Relaxed surfaces of Mg2Mo3O8 (P63mc)

Miller indices refer to the conventional cell with roughly a = 5.8 Å, c = 9.9 Å. A slab's termination, or an adsorbate's site, needn't be the most stable one. Unless it was free, the lattice is the bulk crystal's, which may come from another functional.

A (11-20) slab with NH3 added as an adsorbate (3 H, 12 Mg, 18 Mo, 1 N and 48 O atoms), relaxed in r2SCAN+U with the first 20 atoms held:
82
Lattice="9.9105 0 0 0 9.9839 0 0 0 23.2449" pbc="T T F"
O 7.767 9.377 5.899
O 3.13 0.983 6.097
O 5.001 7.923 6.112
O 0.151 1.784 6.539
Mo 3.96 9.372 6.56
Mo 8.758 0.289 7.137
O 0.625 9.516 7.34
O 7.707 1.916 7.432
Mo 6.896 8.52 7.505
O 5.494 0.049 7.605
Mo 1.801 1.297 7.56
Mg 9.276 3.273 7.626
O 7.773 6.833 7.635
O 2.777 3.105 7.698
O 5.47 5.119 7.672
Mg 4.259 6.629 7.668
Mg 4.634 3.428 7.783
O 0.585 4.788 7.789
O 3.049 8.182 7.825
Mg 9.371 6.085 8.684
Mo 6.859 0.802 8.775
O 7.967 4.285 8.891
O 5.629 7.506 8.878
Mo 1.864 9.218 8.875
O 8.265 9.255 8.887
O 0.702 2.407 8.97
O 3.023 5.741 9.01
O 3.052 0.75 9.088
O 5.642 2.463 9.093
Mo 6.65 5.743 9.095
Mo 1.808 4.218 9.162
O 0.722 7.496 9.237
O 7.886 1.675 10.35
O 7.978 6.693 10.299
O 5.757 0.17 10.435
Mg 4.202 1.661 10.408
Mo 6.836 3.588 10.382
O 0.39 5.063 10.42
Mg 4.884 8.423 10.396
Mg 9.844 1.572 10.504
O 3.031 3.323 10.54
O 5.348 4.954 10.488
Mo 1.901 6.412 10.491
O 2.936 8.339 10.537
Mg 9.196 8.307 10.522
O 0.752 9.804 10.506
O 5.69 2.493 11.724
Mo 6.82 5.774 11.711
Mo 1.733 4.253 11.788
O 8.037 9.272 11.826
O 3.099 0.79 11.893
O 7.982 4.201 11.856
O 0.78 7.546 11.89
O 5.718 7.582 11.914
O 0.695 2.477 11.995
O 3.04 5.731 12.005
Mo 6.807 0.818 12.054
Mo 1.898 9.226 12.144
Mg 4.44 3.931 12.237
O 5.61 5.235 13.098
O 7.873 6.911 13.099
O 2.871 3.164 13.168
Mg 9.224 3.342 13.168
O 0.536 4.839 13.195
Mg 4.377 6.76 13.174
Mo 1.939 1.415 13.309
O 8.079 1.673 13.265
Mg 9.761 6.619 13.336
Mo 6.877 8.665 13.253
O 3.114 8.366 13.407
O 5.71 0.521 13.702
O 0.736 9.557 13.759
Mo 9.253 0.635 14.417
Mo 4.338 9.499 14.468
O 0.367 2.159 14.632
O 5.387 7.935 14.568
O 2.953 0.699 14.826
O 7.938 9.322 14.776
N 0.306 7.16 15.343
H 1.077 7.821 15.342
H 9.424 7.635 15.767
H 0.559 6.377 15.936

A (11-20) slab with NH3 added as an adsorbate (3 H, 12 Mg, 18 Mo, 1 N and 48 O atoms), relaxed in r2SCAN+U with the first 20 atoms held:
82
Lattice="9.9105 0 0 0 9.9839 0 0 0 23.2449" pbc="T T F"
O 7.767 9.377 5.899
O 3.13 0.983 6.097
O 5.001 7.923 6.112
O 0.151 1.784 6.539
Mo 3.96 9.372 6.56
Mo 8.758 0.289 7.137
O 0.625 9.516 7.34
O 7.707 1.916 7.432
Mo 6.896 8.52 7.505
O 5.494 0.049 7.605
Mo 1.801 1.297 7.56
Mg 9.276 3.273 7.626
O 7.773 6.833 7.635
O 2.777 3.105 7.698
O 5.47 5.119 7.672
Mg 4.259 6.629 7.668
Mg 4.634 3.428 7.783
O 0.585 4.788 7.789
O 3.049 8.182 7.825
Mg 9.371 6.085 8.684
Mo 6.862 0.802 8.771
O 7.963 4.278 8.887
O 5.631 7.501 8.885
Mo 1.869 9.219 8.87
O 8.268 9.255 8.878
O 0.7 2.407 8.984
O 3.02 5.74 9.01
O 3.055 0.754 9.075
O 5.646 2.458 9.087
Mo 6.651 5.738 9.094
Mo 1.804 4.213 9.171
O 0.728 7.504 9.227
O 7.883 1.655 10.332
O 7.991 6.683 10.297
O 5.75 0.157 10.444
Mg 4.212 1.661 10.39
Mo 6.847 3.576 10.392
O 0.39 5.071 10.433
Mg 4.888 8.401 10.417
O 3.038 3.329 10.544
O 5.356 4.949 10.492
Mo 1.911 6.414 10.494
Mg 9.204 8.328 10.487
O 2.937 8.361 10.519
O 0.75 9.84 10.524
Mg 9.837 1.625 10.559
O 5.709 2.472 11.721
Mo 6.83 5.765 11.696
O 3.097 0.83 11.846
Mo 1.731 4.247 11.803
O 8.016 4.221 11.829
O 8.016 9.207 11.792
O 0.78 7.583 11.854
O 5.736 7.551 11.931
Mo 6.813 0.756 12.049
O 3.059 5.71 11.989
O 0.703 2.508 12.065
Mo 1.912 9.289 12.12
Mg 4.436 3.899 12.222
O 8.138 1.714 13.076
O 5.627 5.172 13.117
O 2.862 3.174 13.198
O 0.593 4.901 13.244
Mg 9.711 6.601 13.155
Mg 4.399 6.696 13.192
O 7.842 6.86 13.16
O 3.118 8.242 13.25
Mo 6.856 8.647 13.306
Mo 1.946 1.424 13.371
Mg 9.185 3.451 13.372
O 5.726 0.453 13.714
O 0.78 9.571 13.765
Mo 9.118 0.548 14.259
Mo 4.15 9.509 14.289
H 6.944 4.539 14.365
O 5.295 7.994 14.538
O 0.298 2.016 14.629
O 8.104 9.037 14.777
O 3.134 0.997 14.857
N 7.768 4.165 14.861
H 7.424 3.44 15.484
H 8.086 4.915 15.466

A (11-20) slab with NH3 added as an adsorbate (3 H, 12 Mg, 18 Mo, 1 N and 48 O atoms, net moment 2 μB), relaxed in r2SCAN+U with the first 20 atoms held:
82
Lattice="9.9105 0 0 0 9.9839 0 0 0 23.2449" pbc="T T F"
O 7.767 9.377 5.899
O 3.13 0.983 6.097
O 5.001 7.923 6.112
O 0.151 1.784 6.539
Mo 3.96 9.372 6.56
Mo 8.758 0.289 7.137
O 0.625 9.516 7.34
O 7.707 1.916 7.432
Mo 6.896 8.52 7.505
O 5.494 0.049 7.605
Mo 1.801 1.297 7.56
Mg 9.276 3.273 7.626
O 7.773 6.833 7.635
O 2.777 3.105 7.698
O 5.47 5.119 7.672
Mg 4.259 6.629 7.668
Mg 4.634 3.428 7.783
O 0.585 4.788 7.789
O 3.049 8.182 7.825
Mg 9.371 6.085 8.684
Mo 6.821 0.838 8.819
O 7.96 4.311 8.858
O 5.626 7.515 8.891
O 8.246 9.281 8.898
O 0.676 2.394 9.012
O 2.987 5.715 9.031
Mo 1.804 9.078 8.981
O 2.941 0.718 9.141
O 5.576 2.46 9.124
Mo 6.643 5.759 9.079
Mo 1.791 4.166 9.154
O 0.67 7.456 9.292
O 7.939 1.734 10.302
Mo 6.81 3.586 10.316
O 7.929 6.701 10.343
O 5.733 0.18 10.475
O 0.385 4.992 10.462
O 5.316 4.971 10.45
Mo 1.877 6.37 10.547
Mg 4.962 8.37 10.49
Mg 4.087 1.573 10.564
O 2.974 8.256 10.565
Mg 9.102 8.345 10.627
O 0.701 9.8 10.564
Mg 0.02 1.637 10.655
O 2.941 3.283 10.693
O 5.676 2.526 11.72
Mo 6.785 5.699 11.736
O 7.958 4.154 11.792
O 0.682 7.457 11.904
Mo 6.889 0.972 12.008
Mo 1.674 4.327 11.972
O 3.028 5.753 12.044
O 5.728 7.499 12.029
O 7.918 9.27 12.028
Mg 4.388 3.967 12.127
Mo 1.916 9.081 12.124
O 0.674 2.591 12.231
O 3.263 0.744 12.427
O 5.581 5.139 13.112
Mg 9.109 3.492 13.207
O 0.847 0.117 13.329
O 7.896 6.519 13.251
Mg 4.386 6.685 13.324
O 8.136 1.763 13.4
O 2.927 3.401 13.386
O 0.484 4.952 13.412
Mg 9.769 6.802 13.541
O 3.048 8.161 13.454
Mo 7.037 8.223 13.553
O 6.06 0.186 13.681
Mo 2.013 1.786 13.789
Mo 4.241 9.614 14.079
Mo 9.146 0.519 14.5
O 5.383 7.978 14.607
O 8.833 8.566 14.592
O 3.272 0.819 15.092
O 0.515 1.747 15.177
H 6.76 1.188 15.616
N 7.604 0.885 16.098
H 7.371 0.029 16.592
H 7.864 1.586 16.783

A (11-20) slab (12 Mg, 18 Mo and 48 O atoms), relaxed in r2SCAN+U with the first 20 atoms held:
78
Lattice="9.9105 0 0 0 9.9839 0 0 0 23.2449" pbc="T T F"
O 7.767 9.377 5.899
O 3.13 0.983 6.097
O 5.001 7.923 6.112
O 0.151 1.784 6.539
Mo 3.96 9.372 6.56
Mo 8.758 0.289 7.137
O 0.625 9.516 7.34
O 7.707 1.916 7.432
Mo 6.896 8.52 7.505
O 5.494 0.049 7.605
Mo 1.801 1.297 7.56
Mg 9.276 3.273 7.626
O 7.773 6.833 7.635
O 2.777 3.105 7.698
O 5.47 5.119 7.672
Mg 4.259 6.629 7.668
Mg 4.634 3.428 7.783
O 0.585 4.788 7.789
O 3.049 8.182 7.825
Mg 9.371 6.085 8.684
Mo 6.812 0.85 8.819
O 7.966 4.313 8.883
O 5.625 7.513 8.891
O 8.24 9.293 8.913
O 0.665 2.393 8.996
O 2.991 5.703 9.019
Mo 1.797 9.063 8.983
O 2.922 0.711 9.149
O 5.589 2.474 9.133
Mo 6.646 5.763 9.083
Mo 1.784 4.162 9.157
O 0.664 7.456 9.283
O 7.907 1.729 10.313
Mo 6.827 3.608 10.362
O 0.364 4.996 10.434
O 7.909 6.732 10.372
O 5.716 0.145 10.46
O 5.339 4.996 10.493
Mo 1.875 6.349 10.522
Mg 4.946 8.334 10.501
Mg 4.07 1.569 10.56
Mg 9.88 1.61 10.594
O 2.964 3.272 10.647
O 2.966 8.219 10.554
O 0.68 9.785 10.588
Mg 9.072 8.359 10.676
O 5.633 2.535 11.712
Mo 6.791 5.722 11.798
O 7.969 4.174 11.861
Mo 1.668 4.268 11.889
O 0.667 7.433 11.877
Mo 6.79 0.967 11.999
O 3.012 5.714 12.021
O 0.648 2.554 12.119
O 5.705 7.494 12.057
Mo 1.909 9.056 12.112
Mg 4.386 3.99 12.153
O 8.022 9.342 12.271
O 3.188 0.728 12.427
O 5.573 5.16 13.154
Mg 9.15 3.362 13.342
O 7.895 6.64 13.325
Mg 4.337 6.676 13.343
O 7.929 1.833 13.365
O 2.91 3.387 13.36
O 0.52 4.843 13.364
Mg 9.777 6.59 13.382
O 3.025 8.142 13.415
O 0.899 9.979 13.464
O 5.896 0.148 13.588
Mo 1.907 1.841 13.745
Mo 6.858 8.24 13.695
Mo 9.012 0.39 14.117
Mo 4.08 9.676 14.142
O 0.209 2.002 14.711
O 5.242 7.996 14.673
O 8.408 8.857 14.935
O 3.166 0.888 15.128

A (11-20) slab with CO added as an adsorbate (1 C, 12 Mg, 18 Mo and 49 O atoms), relaxed in r2SCAN+U with the first 20 atoms held:
80
Lattice="9.9105 0 0 0 9.9839 0 0 0 23.2449" pbc="T T F"
O 7.767 9.377 5.899
O 3.13 0.983 6.097
O 5.001 7.923 6.112
O 0.151 1.784 6.539
Mo 3.96 9.372 6.56
Mo 8.758 0.289 7.137
O 0.625 9.516 7.34
O 7.707 1.916 7.432
Mo 6.896 8.52 7.505
O 5.494 0.049 7.605
Mo 1.801 1.297 7.56
Mg 9.276 3.273 7.626
O 7.773 6.833 7.635
O 2.777 3.105 7.698
O 5.47 5.119 7.672
Mg 4.259 6.629 7.668
Mg 4.634 3.428 7.783
O 0.585 4.788 7.789
O 3.049 8.182 7.825
Mg 9.371 6.085 8.684
Mo 6.862 0.804 8.77
O 7.964 4.279 8.897
O 5.628 7.504 8.886
Mo 1.869 9.215 8.871
O 8.271 9.259 8.882
O 0.701 2.405 8.975
O 3.018 5.744 9.007
O 3.056 0.75 9.082
O 5.64 2.452 9.089
Mo 6.65 5.735 9.1
Mo 1.805 4.217 9.166
O 0.721 7.505 9.223
O 7.879 1.664 10.345
O 7.971 6.691 10.312
O 5.762 0.146 10.443
Mg 4.194 1.66 10.412
Mo 6.83 3.579 10.394
O 0.388 5.065 10.424
Mg 4.875 8.398 10.416
Mg 9.841 1.589 10.524
O 3.038 3.334 10.543
O 5.345 4.952 10.489
Mo 1.901 6.416 10.49
Mg 9.193 8.319 10.501
O 2.927 8.362 10.515
O 0.771 9.816 10.541
O 5.682 2.48 11.713
Mo 6.814 5.755 11.721
Mo 1.737 4.249 11.787
O 0.757 7.556 11.847
O 8.079 9.269 11.81
O 3.027 0.868 11.874
O 7.998 4.226 11.852
Mo 6.794 0.757 12.041
O 0.715 2.487 12.011
O 3.044 5.716 11.993
O 5.717 7.596 11.968
Mo 1.895 9.262 12.15
Mg 4.433 3.891 12.266
O 8.026 1.814 13.111
O 5.602 5.203 13.106
O 3.095 8.217 13.148
O 2.838 3.194 13.208
Mg 9.258 3.367 13.205
O 0.553 4.876 13.234
Mg 9.674 6.586 13.162
Mg 4.391 6.707 13.215
O 7.807 6.851 13.154
Mo 6.818 8.671 13.294
O 5.471 0.17 13.36
Mo 1.943 1.434 13.405
O 0.671 9.544 13.71
Mo 8.988 0.516 14.176
O 0.258 1.995 14.528
Mo 3.858 9.383 14.562
O 5.17 8.049 14.685
O 8.021 8.976 14.769
O 3.242 1.107 14.886
C 2.654 8.661 16.089
O 2.08 8.301 17.003

A (11-20) slab with CO added as an adsorbate (1 C, 12 Mg, 18 Mo and 49 O atoms), relaxed in r2SCAN+U with the first 20 atoms held:
80
Lattice="9.9105 0 0 0 9.9839 0 0 0 23.2449" pbc="T T F"
O 7.767 9.377 5.899
O 3.13 0.983 6.097
O 5.001 7.923 6.112
O 0.151 1.784 6.539
Mo 3.96 9.372 6.56
Mo 8.758 0.289 7.137
O 0.625 9.516 7.34
O 7.707 1.916 7.432
Mo 6.896 8.52 7.505
O 5.494 0.049 7.605
Mo 1.801 1.297 7.56
Mg 9.276 3.273 7.626
O 7.773 6.833 7.635
O 2.777 3.105 7.698
O 5.47 5.119 7.672
Mg 4.259 6.629 7.668
Mg 4.634 3.428 7.783
O 0.585 4.788 7.789
O 3.049 8.182 7.825
Mg 9.371 6.085 8.684
Mo 6.863 0.802 8.771
O 7.964 4.276 8.889
O 5.63 7.503 8.884
Mo 1.869 9.218 8.871
O 8.27 9.255 8.879
O 0.702 2.408 8.978
O 3.019 5.746 9.01
O 3.056 0.753 9.075
O 5.644 2.454 9.086
Mo 6.652 5.735 9.097
Mo 1.807 4.218 9.169
O 0.725 7.506 9.228
O 7.883 1.652 10.334
O 7.985 6.682 10.299
Mg 4.21 1.663 10.394
Mo 6.841 3.575 10.39
O 0.393 5.071 10.429
Mg 4.888 8.399 10.418
O 5.749 0.157 10.456
Mg 9.839 1.614 10.539
O 3.039 3.331 10.541
O 5.352 4.948 10.491
Mo 1.908 6.419 10.496
Mg 9.199 8.32 10.495
O 2.935 8.362 10.524
O 0.753 9.834 10.532
O 5.703 2.471 11.717
Mo 6.823 5.755 11.709
O 3.088 0.836 11.841
O 8.015 4.218 11.829
Mo 1.741 4.252 11.794
O 8.017 9.214 11.785
O 0.774 7.581 11.862
O 5.742 7.568 11.94
O 0.709 2.496 12.041
O 3.056 5.716 11.989
Mo 6.815 0.749 12.051
Mo 1.909 9.294 12.127
Mg 4.443 3.89 12.252
O 8.096 1.764 13.064
O 5.626 5.183 13.109
O 2.848 3.188 13.199
O 0.578 4.898 13.231
Mg 9.711 6.614 13.186
Mg 4.404 6.7 13.198
O 7.836 6.847 13.161
O 3.105 8.227 13.236
Mg 9.224 3.42 13.277
Mo 6.858 8.64 13.327
Mo 1.936 1.431 13.382
O 5.709 0.425 13.696
O 0.755 9.626 13.74
Mo 9.032 0.551 14.247
Mo 4.09 9.523 14.28
O 5.277 8.016 14.526
O 0.254 2.027 14.587
O 3.161 1.063 14.847
O 8.17 8.946 14.751
C 7.754 4.293 14.985
O 7.134 4.604 15.865

A (11-20) slab with CO added as an adsorbate (1 C, 12 Mg, 18 Mo and 49 O atoms, net moment 2 μB), relaxed in r2SCAN+U with the first 20 atoms held:
80
Lattice="9.9105 0 0 0 9.9839 0 0 0 23.2449" pbc="T T F"
O 7.767 9.377 5.899
O 3.13 0.983 6.097
O 5.001 7.923 6.112
O 0.151 1.784 6.539
Mo 3.96 9.372 6.56
Mo 8.758 0.289 7.137
O 0.625 9.516 7.34
O 7.707 1.916 7.432
Mo 6.896 8.52 7.505
O 5.494 0.049 7.605
Mo 1.801 1.297 7.56
Mg 9.276 3.273 7.626
O 7.773 6.833 7.635
O 2.777 3.105 7.698
O 5.47 5.119 7.672
Mg 4.259 6.629 7.668
Mg 4.634 3.428 7.783
O 0.585 4.788 7.789
O 3.049 8.182 7.825
Mg 9.371 6.085 8.684
Mo 6.864 0.808 8.768
O 7.963 4.28 8.899
O 5.625 7.507 8.864
Mo 1.857 9.222 8.873
O 8.269 9.257 8.877
O 0.703 2.406 8.976
O 3.008 5.735 9.015
O 3.053 0.75 9.099
O 5.644 2.451 9.079
Mo 6.648 5.736 9.098
Mo 1.799 4.207 9.167
O 0.723 7.499 9.211
O 7.892 1.657 10.331
O 7.96 6.689 10.305
Mg 4.215 1.657 10.413
Mo 6.829 3.589 10.397
O 0.372 5.044 10.415
Mg 4.884 8.408 10.373
O 5.751 0.167 10.454
Mg 9.849 1.587 10.53
O 5.322 4.945 10.464
Mo 1.875 6.404 10.494
Mg 9.181 8.326 10.495
O 0.788 9.827 10.488
O 3.013 3.307 10.578
O 2.929 8.33 10.591
O 5.682 2.494 11.693
Mo 6.75 5.78 11.714
Mo 1.693 4.26 11.792
O 0.687 7.536 11.825
O 7.971 9.207 11.773
O 7.966 4.265 11.868
O 5.661 7.576 11.911
O 3.301 0.729 12.031
Mo 6.821 0.769 12.034
O 0.676 2.522 12.015
O 3.012 5.718 11.987
Mg 4.398 3.896 12.225
Mo 1.898 9.185 12.152
O 8.034 1.873 13.028
O 5.537 5.203 13.095
Mg 9.248 3.417 13.221
O 0.531 4.923 13.227
Mg 9.615 6.625 13.184
Mg 4.312 6.724 13.244
O 7.733 6.843 13.164
O 0.488 0.022 13.284
O 2.798 3.164 13.253
Mo 6.812 8.664 13.348
Mo 1.904 1.471 13.426
O 5.59 0.473 13.544
O 2.727 8.081 13.513
Mo 3.792 9.706 13.765
O 5.136 8.192 14.328
Mo 8.79 0.739 14.379
O 0.213 2.093 14.674
O 8.149 8.879 14.669
O 2.831 0.648 15.015
C 7.348 1.419 15.821
O 6.597 1.708 16.613

A (11-20) slab with CO added as an adsorbate (1 C, 12 Mg, 18 Mo and 49 O atoms), relaxed in r2SCAN+U with the first 20 atoms held:
80
Lattice="9.9105 0 0 0 9.9839 0 0 0 23.2449" pbc="T T F"
O 7.767 9.377 5.899
O 3.13 0.983 6.097
O 5.001 7.923 6.112
O 0.151 1.784 6.539
Mo 3.96 9.372 6.56
Mo 8.758 0.289 7.137
O 0.625 9.516 7.34
O 7.707 1.916 7.432
Mo 6.896 8.52 7.505
O 5.494 0.049 7.605
Mo 1.801 1.297 7.56
Mg 9.276 3.273 7.626
O 7.773 6.833 7.635
O 2.777 3.105 7.698
O 5.47 5.119 7.672
Mg 4.259 6.629 7.668
Mg 4.634 3.428 7.783
O 0.585 4.788 7.789
O 3.049 8.182 7.825
Mg 9.371 6.085 8.684
Mo 6.864 0.809 8.768
O 7.963 4.285 8.899
O 5.625 7.508 8.866
Mo 1.857 9.22 8.872
O 8.269 9.259 8.879
O 0.702 2.404 8.979
O 3.009 5.731 9.02
O 3.053 0.748 9.1
O 5.645 2.457 9.077
Mo 6.647 5.74 9.098
Mo 1.797 4.204 9.17
O 0.724 7.495 9.215
O 7.893 1.666 10.322
O 7.963 6.692 10.307
O 5.75 0.179 10.446
Mg 4.216 1.661 10.409
Mo 6.826 3.594 10.396
O 0.37 5.041 10.42
Mg 4.881 8.421 10.367
Mg 9.847 1.577 10.532
O 5.322 4.953 10.469
Mo 1.875 6.398 10.498
Mg 9.183 8.326 10.499
O 0.791 9.82 10.485
O 3.008 3.301 10.58
O 2.928 8.321 10.587
O 5.679 2.503 11.689
Mo 6.754 5.791 11.714
Mo 1.691 4.251 11.797
O 0.689 7.529 11.834
O 7.972 9.21 11.779
O 7.96 4.264 11.868
O 5.663 7.598 11.91
O 3.295 0.727 12.026
Mo 6.826 0.78 12.036
O 0.676 2.502 12.024
O 3.01 5.709 11.996
Mg 4.401 3.911 12.227
Mo 1.898 9.179 12.154
O 8.012 1.827 13.034
O 5.545 5.217 13.096
Mg 9.215 3.379 13.204
O 0.513 4.883 13.236
Mg 9.619 6.592 13.178
O 7.745 6.869 13.171
O 0.516 0.009 13.278
O 2.803 3.16 13.255
Mg 4.323 6.73 13.252
Mo 6.809 8.675 13.337
Mo 1.928 1.452 13.41
O 5.579 0.484 13.529
O 2.753 8.074 13.5
Mo 3.806 9.704 13.759
O 5.159 8.199 14.342
Mo 8.789 0.68 14.467
O 0.098 2.047 14.714
O 8.245 8.909 14.724
O 2.829 0.629 15.008
C 7.415 1.279 15.925
O 6.709 1.546 16.772

A (11-20) slab with CO added as an adsorbate (1 C, 12 Mg, 18 Mo and 49 O atoms, net moment 2 μB), relaxed in r2SCAN+U with the first 20 atoms held:
80
Lattice="9.9105 0 0 0 9.9839 0 0 0 23.2449" pbc="T T F"
O 7.767 9.377 5.899
O 3.13 0.983 6.097
O 5.001 7.923 6.112
O 0.151 1.784 6.539
Mo 3.96 9.372 6.56
Mo 8.758 0.289 7.137
O 0.625 9.516 7.34
O 7.707 1.916 7.432
Mo 6.896 8.52 7.505
O 5.494 0.049 7.605
Mo 1.801 1.297 7.56
Mg 9.276 3.273 7.626
O 7.773 6.833 7.635
O 2.777 3.105 7.698
O 5.47 5.119 7.672
Mg 4.259 6.629 7.668
Mg 4.634 3.428 7.783
O 0.585 4.788 7.789
O 3.049 8.182 7.825
Mg 9.371 6.085 8.684
Mo 6.823 0.841 8.809
O 7.963 4.308 8.875
O 5.632 7.512 8.89
O 8.235 9.279 8.896
O 0.671 2.4 9.012
O 2.985 5.713 9.031
Mo 1.798 9.08 8.988
O 2.94 0.726 9.147
O 5.588 2.473 9.126
Mo 6.646 5.759 9.077
Mo 1.789 4.162 9.155
O 0.67 7.447 9.277
O 7.938 1.739 10.302
Mo 6.823 3.593 10.35
O 7.911 6.705 10.363
O 5.723 0.171 10.46
Mg 4.118 1.61 10.503
O 0.383 4.988 10.461
O 5.334 4.986 10.478
Mo 1.871 6.379 10.543
O 2.974 8.222 10.531
Mg 4.943 8.351 10.489
O 0.641 9.803 10.521
Mg 0.013 1.637 10.646
Mg 9.092 8.346 10.624
O 2.948 3.282 10.703
O 5.645 2.54 11.72
Mo 6.79 5.7 11.782
O 7.961 4.144 11.858
O 0.641 7.439 11.877
Mo 6.855 0.974 11.975
Mo 1.677 4.339 11.969
O 3.019 5.77 12.05
O 7.897 9.261 12.047
Mg 4.384 3.994 12.142
O 5.711 7.509 12.053
Mo 1.87 9.078 12.111
O 0.714 2.552 12.238
O 3.322 0.673 12.526
O 5.566 5.166 13.146
O 8.14 1.697 13.344
Mg 9.153 3.429 13.294
O 7.879 6.57 13.304
Mg 4.368 6.716 13.35
O 2.934 3.408 13.411
O 0.479 4.945 13.398
Mg 9.777 6.8 13.533
Mo 7.015 8.257 13.55
O 0.866 0.083 13.569
O 5.952 0.202 13.592
O 3.076 8.191 13.557
Mo 1.977 1.813 13.774
Mo 4.169 9.656 14.117
Mo 9.138 0.545 14.526
O 5.337 8.094 14.634
O 8.803 8.624 14.613
O 0.408 2.031 14.993
O 3.352 0.742 15.237
C 7.671 0.875 16.082
O 6.937 0.986 16.935

A (11-20) slab (12 Mg, 18 Mo and 48 O atoms), relaxed in r2SCAN+U with the first 20 atoms held:
78
Lattice="9.9105 0 0 0 9.9839 0 0 0 23.2449" pbc="T T F"
O 7.767 9.377 5.899
O 3.13 0.983 6.097
O 5.001 7.923 6.112
O 0.151 1.784 6.539
Mo 3.96 9.372 6.56
Mo 8.758 0.289 7.137
O 0.625 9.516 7.34
O 7.707 1.916 7.432
Mo 6.896 8.52 7.505
O 5.494 0.049 7.605
Mo 1.801 1.297 7.56
Mg 9.276 3.273 7.626
O 7.773 6.833 7.635
O 2.777 3.105 7.698
O 5.47 5.119 7.672
Mg 4.259 6.629 7.668
Mg 4.634 3.428 7.783
O 0.585 4.788 7.789
O 3.049 8.182 7.825
Mg 9.371 6.085 8.684
Mo 6.858 0.793 8.783
O 7.979 4.325 8.865
O 5.622 7.5 8.888
Mo 1.852 9.209 8.875
O 8.267 9.255 8.902
O 0.714 2.411 8.971
O 3.011 5.726 9.033
O 3.025 0.753 9.097
O 5.653 2.476 9.084
Mo 6.644 5.761 9.092
Mo 1.796 4.2 9.172
O 0.717 7.489 9.255
O 7.974 1.748 10.248
O 5.703 0.16 10.309
Mo 6.87 3.597 10.332
O 7.947 6.706 10.34
Mg 4.215 1.63 10.371
O 0.365 5.028 10.428
Mg 4.934 8.386 10.449
Mg 9.903 1.584 10.525
O 5.343 4.93 10.46
Mo 1.875 6.381 10.514
O 0.786 9.801 10.522
O 3.01 3.289 10.581
O 2.96 8.293 10.578
Mg 9.156 8.339 10.592
O 5.704 2.484 11.684
Mo 6.79 5.714 11.71
Mo 1.679 4.219 11.817
O 7.98 4.172 11.842
Mo 6.857 0.924 11.901
O 0.72 7.516 11.888
O 7.832 9.333 11.894
O 3.359 0.735 11.988
O 3.007 5.673 12.02
O 5.675 7.509 12.005
O 0.686 2.444 12.065
Mo 1.968 9.158 12.14
Mg 4.392 3.901 12.18
O 5.579 5.147 13.1
O 2.831 3.146 13.245
O 7.872 6.742 13.173
Mg 9.225 3.269 13.316
O 0.505 4.835 13.254
Mg 4.343 6.648 13.283
Mg 9.767 6.62 13.347
O 5.706 0.223 13.374
Mo 1.991 1.416 13.435
O 0.651 9.875 13.363
O 7.911 1.79 13.47
O 2.933 8.077 13.5
Mo 6.825 8.304 13.607
Mo 3.892 9.74 13.703
Mo 8.964 0.491 14.4
O 5.37 8.066 14.629
O 0.304 1.937 14.691
O 8.559 8.721 14.74
O 2.938 0.692 15.001

A (11-20) slab (12 Mg, 18 Mo and 48 O atoms), relaxed in RPBE:
78
Lattice="10.1553 0 0 0 10.1091 0 0 0 23.3296" pbc="T T F"
O 2.989 0.634 7.191
O 8.067 9.475 7.191
O 0.166 1.792 7.649
O 5.244 8.317 7.649
Mo 9.02 0.414 8.385
Mo 3.942 9.695 8.385
O 7.931 2.031 8.543
O 2.853 8.078 8.543
O 5.733 0.373 8.711
Mo 1.873 1.303 8.736
Mo 6.951 8.806 8.736
O 0.656 9.737 8.711
O 2.881 3.057 8.81
Mg 9.502 3.336 8.78
Mg 4.425 6.773 8.78
O 7.959 7.052 8.81
O 0.627 4.827 8.881
O 5.705 5.282 8.881
Mg 4.716 3.653 9.194
Mg 9.794 6.456 9.194
Mo 7.139 0.914 10.015
Mo 2.062 9.195 10.015
O 3.39 0.671 10.107
O 0.717 2.402 10.093
O 8.197 4.414 10.145
O 3.119 5.695 10.145
O 5.795 7.707 10.093
O 8.467 9.438 10.107
O 5.875 2.591 10.35
Mo 1.845 4.221 10.327
Mo 6.922 5.888 10.327
O 0.798 7.518 10.35
O 6.027 0.224 11.665
Mg 0.037 1.524 11.665
Mg 4.441 1.703 11.665
O 8.185 1.785 11.665
O 3.009 3.212 11.665
Mo 7.037 3.742 11.665
O 0.483 4.99 11.665
O 5.561 5.119 11.665
Mo 1.959 6.367 11.665
O 8.087 6.897 11.665
O 3.107 8.324 11.665
Mg 9.519 8.406 11.665
Mg 5.115 8.585 11.665
O 0.95 9.886 11.665
O 5.875 2.591 12.98
Mo 1.845 4.221 13.003
Mo 6.922 5.888 13.003
O 0.798 7.518 12.98
O 3.39 0.671 13.223
O 0.717 2.402 13.237
O 8.197 4.414 13.185
O 3.119 5.695 13.185
O 5.795 7.707 13.237
O 8.467 9.438 13.223
Mo 7.139 0.914 13.315
Mo 2.062 9.195 13.315
Mg 4.716 3.653 14.135
Mg 9.794 6.456 14.135
O 0.627 4.827 14.448
O 5.705 5.282 14.448
O 2.881 3.057 14.519
Mg 9.502 3.336 14.55
Mg 4.425 6.773 14.55
O 7.959 7.052 14.519
O 5.733 0.373 14.619
Mo 1.873 1.303 14.594
Mo 6.951 8.806 14.594
O 0.656 9.737 14.619
O 7.931 2.031 14.786
O 2.853 8.078 14.786
Mo 9.02 0.414 14.945
Mo 3.942 9.695 14.945
O 0.166 1.792 15.681
O 5.244 8.317 15.681
O 2.989 0.634 16.138
O 8.067 9.475 16.138
